Relaxed surfaces of AlZnPt2 (P4/mmm)

Miller indices refer to the conventional cell with roughly a = 2.9 Å, c = 7.0 Å. A slab's termination, or an adsorbate's site, needn't be the most stable one. Unless it was free, the lattice is the bulk crystal's, which may come from another functional.

A (102) slab (4 Al, 8 Pt and 4 Zn atoms), relaxed in RPBE:
16
Lattice="2.8811 0 0 0 9.233 0 0 0 21.1076" pbc="T T F"
Pt 1.441 0.939 7.11
Zn 0 3.327 7.062
Al 0 8.009 7.23
Pt 1.441 5.804 7.311
Zn 0 1.173 9.279
Al 0 5.82 9.431
Pt 1.441 3.592 9.468
Pt 1.441 8.041 9.576
Pt 1.441 1.435 11.532
Pt 1.441 5.884 11.639
Al 0 3.655 11.677
Zn 0 8.302 11.828
Pt 1.441 3.672 13.797
Al 0 1.467 13.877
Zn 0 6.149 14.046
Pt 1.441 8.537 13.998

A (102) slab with C added as an adsorbate (12 Al, 1 C, 24 Pt and 12 Zn atoms), relaxed in RPBE with the first 24 atoms held:
49
Lattice="8.6433 0 0 0 9.233 0 0 0 21.1076" pbc="T T F"
Zn 0 3.327 5.812
Zn 2.881 3.327 5.812
Zn 5.762 3.327 5.812
Pt 1.441 0.939 5.86
Pt 4.322 0.939 5.86
Pt 7.203 0.939 5.86
Al 0 8.009 5.98
Al 2.881 8.009 5.98
Al 5.762 8.009 5.98
Pt 1.441 5.804 6.061
Pt 4.322 5.804 6.061
Pt 7.203 5.804 6.061
Zn 0 1.173 8.029
Zn 2.881 1.173 8.029
Zn 5.762 1.173 8.029
Pt 1.441 3.592 8.218
Pt 4.322 3.592 8.218
Pt 7.203 3.592 8.218
Al 0 5.82 8.181
Al 2.881 5.82 8.181
Al 5.762 5.82 8.181
Pt 1.441 8.041 8.326
Pt 4.322 8.041 8.326
Pt 7.203 8.041 8.326
Pt 1.458 1.438 10.313
Pt 4.322 1.446 10.281
Pt 7.185 1.438 10.313
Al 0 3.688 10.407
Al 2.89 3.683 10.404
Al 5.753 3.683 10.404
Pt 1.43 5.906 10.392
Pt 4.322 5.922 10.37
Pt 7.213 5.906 10.392
Zn 0 8.282 10.592
Zn 2.868 8.309 10.603
Zn 5.775 8.309 10.603
Al 0 1.558 12.537
Pt 1.462 3.672 12.528
Pt 7.181 3.672 12.528
Pt 4.322 3.75 12.537
Al 2.921 1.563 12.671
Al 5.722 1.563 12.671
Zn 2.9 6.141 12.734
Zn 5.743 6.141 12.734
Pt 4.322 8.64 12.774
Pt 1.411 8.613 12.881
Pt 7.233 8.613 12.881
Zn 0 5.602 13.409
C 0 7.563 13.729

A (102) slab with C added as an adsorbate (12 Al, 1 C, 24 Pt and 12 Zn atoms), relaxed in RPBE with the first 24 atoms held:
49
Lattice="8.6433 0 0 0 9.233 0 0 0 21.1076" pbc="T T F"
Zn 0 3.327 5.812
Zn 2.881 3.327 5.812
Zn 5.762 3.327 5.812
Pt 1.441 0.939 5.86
Pt 4.322 0.939 5.86
Pt 7.203 0.939 5.86
Al 0 8.009 5.98
Al 2.881 8.009 5.98
Al 5.762 8.009 5.98
Pt 1.441 5.804 6.061
Pt 4.322 5.804 6.061
Pt 7.203 5.804 6.061
Zn 0 1.173 8.029
Zn 2.881 1.173 8.029
Zn 5.762 1.173 8.029
Pt 1.441 3.592 8.218
Pt 4.322 3.592 8.218
Pt 7.203 3.592 8.218
Al 0 5.82 8.181
Al 2.881 5.82 8.181
Al 5.762 5.82 8.181
Pt 1.441 8.041 8.326
Pt 4.322 8.041 8.326
Pt 7.203 8.041 8.326
Pt 4.321 1.263 10.243
Pt 1.431 1.264 10.329
Pt 7.212 1.265 10.33
Al 0 3.537 10.411
Al 2.895 3.506 10.392
Al 5.747 3.505 10.392
Pt 4.322 5.749 10.387
Pt 1.451 5.771 10.387
Pt 7.192 5.771 10.389
Zn 2.888 8.132 10.61
Zn 5.759 8.133 10.611
Zn 0.001 8.154 10.605
Al 2.913 1.102 12.542
Al 5.729 1.105 12.539
Pt 4.321 3.33 12.531
Pt 1.498 3.433 12.523
Pt 7.145 3.434 12.523
Al 8.642 1.457 12.624
Zn 0.002 5.613 12.821
Pt 4.325 8.142 12.815
Zn 2.96 5.669 12.92
Zn 5.681 5.671 12.922
Pt 1.463 7.895 12.88
Pt 7.19 7.895 12.881
C 0.004 8.969 13.586

A (102) slab with O added as an adsorbate (12 Al, 1 O, 24 Pt and 12 Zn atoms), relaxed in RPBE with the first 24 atoms held:
49
Lattice="8.6433 0 0 0 9.233 0 0 0 21.1076" pbc="T T F"
Zn 0 3.327 5.812
Zn 2.881 3.327 5.812
Zn 5.762 3.327 5.812
Pt 1.441 0.939 5.86
Pt 4.322 0.939 5.86
Pt 7.203 0.939 5.86
Al 0 8.009 5.98
Al 2.881 8.009 5.98
Al 5.762 8.009 5.98
Pt 1.441 5.804 6.061
Pt 4.322 5.804 6.061
Pt 7.203 5.804 6.061
Zn 0 1.173 8.029
Zn 2.881 1.173 8.029
Zn 5.762 1.173 8.029
Pt 1.441 3.592 8.218
Pt 4.322 3.592 8.218
Pt 7.203 3.592 8.218
Al 0 5.82 8.181
Al 2.881 5.82 8.181
Al 5.762 5.82 8.181
Pt 1.441 8.041 8.326
Pt 4.322 8.041 8.326
Pt 7.203 8.041 8.326
Pt 4.312 1.512 10.33
Pt 7.212 1.512 10.33
Pt 1.441 1.515 10.396
Al 0.006 3.713 10.417
Al 2.875 3.713 10.417
Al 5.762 3.71 10.408
Pt 4.33 5.944 10.382
Pt 7.194 5.944 10.382
Pt 1.441 5.96 10.376
Zn 2.9 8.375 10.533
Zn 8.624 8.375 10.533
Zn 5.762 8.385 10.553
Pt 4.317 3.814 12.515
Pt 7.207 3.814 12.515
Pt 1.441 4.148 12.511
Pt 1.441 8.513 12.641
Al 5.762 1.631 12.667
Pt 4.317 8.703 12.71
Pt 7.208 8.703 12.71
Al 0.022 1.589 12.76
Al 2.859 1.589 12.76
Zn 2.945 6.335 12.827
Zn 5.762 6.313 12.796
Zn 8.579 6.335 12.827
O 1.441 2.199 13.723

A (102) slab (12 Al, 24 Pt and 12 Zn atoms), relaxed in RPBE with the first 24 atoms held:
48
Lattice="8.6433 0 0 0 9.233 0 0 0 21.1076" pbc="T T F"
Zn 0 3.327 5.812
Zn 2.881 3.327 5.812
Zn 5.762 3.327 5.812
Pt 1.441 0.939 5.86
Pt 4.322 0.939 5.86
Pt 7.203 0.939 5.86
Al 0 8.009 5.98
Al 2.881 8.009 5.98
Al 5.762 8.009 5.98
Pt 1.441 5.804 6.061
Pt 4.322 5.804 6.061
Pt 7.203 5.804 6.061
Zn 0 1.173 8.029
Zn 2.881 1.173 8.029
Zn 5.762 1.173 8.029
Pt 1.441 3.592 8.218
Pt 4.322 3.592 8.218
Pt 7.203 3.592 8.218
Al 0 5.82 8.181
Al 2.881 5.82 8.181
Al 5.762 5.82 8.181
Pt 1.441 8.041 8.326
Pt 4.322 8.041 8.326
Pt 7.203 8.041 8.326
Pt 1.441 1.431 10.284
Pt 4.321 1.431 10.285
Pt 7.203 1.431 10.285
Al 0 3.655 10.427
Al 2.881 3.655 10.427
Al 5.762 3.653 10.425
Pt 1.441 5.885 10.39
Pt 4.322 5.884 10.392
Pt 7.202 5.884 10.392
Zn 0 8.296 10.579
Zn 2.881 8.296 10.579
Zn 5.762 8.299 10.579
Pt 1.441 3.669 12.547
Pt 4.323 3.672 12.547
Pt 7.201 3.672 12.547
Al 0 1.465 12.626
Al 2.881 1.465 12.626
Al 5.762 1.463 12.626
Pt 1.441 8.531 12.747
Pt 4.32 8.532 12.744
Pt 7.204 8.532 12.744
Zn 0.002 6.142 12.807
Zn 2.879 6.142 12.807
Zn 5.762 6.151 12.809
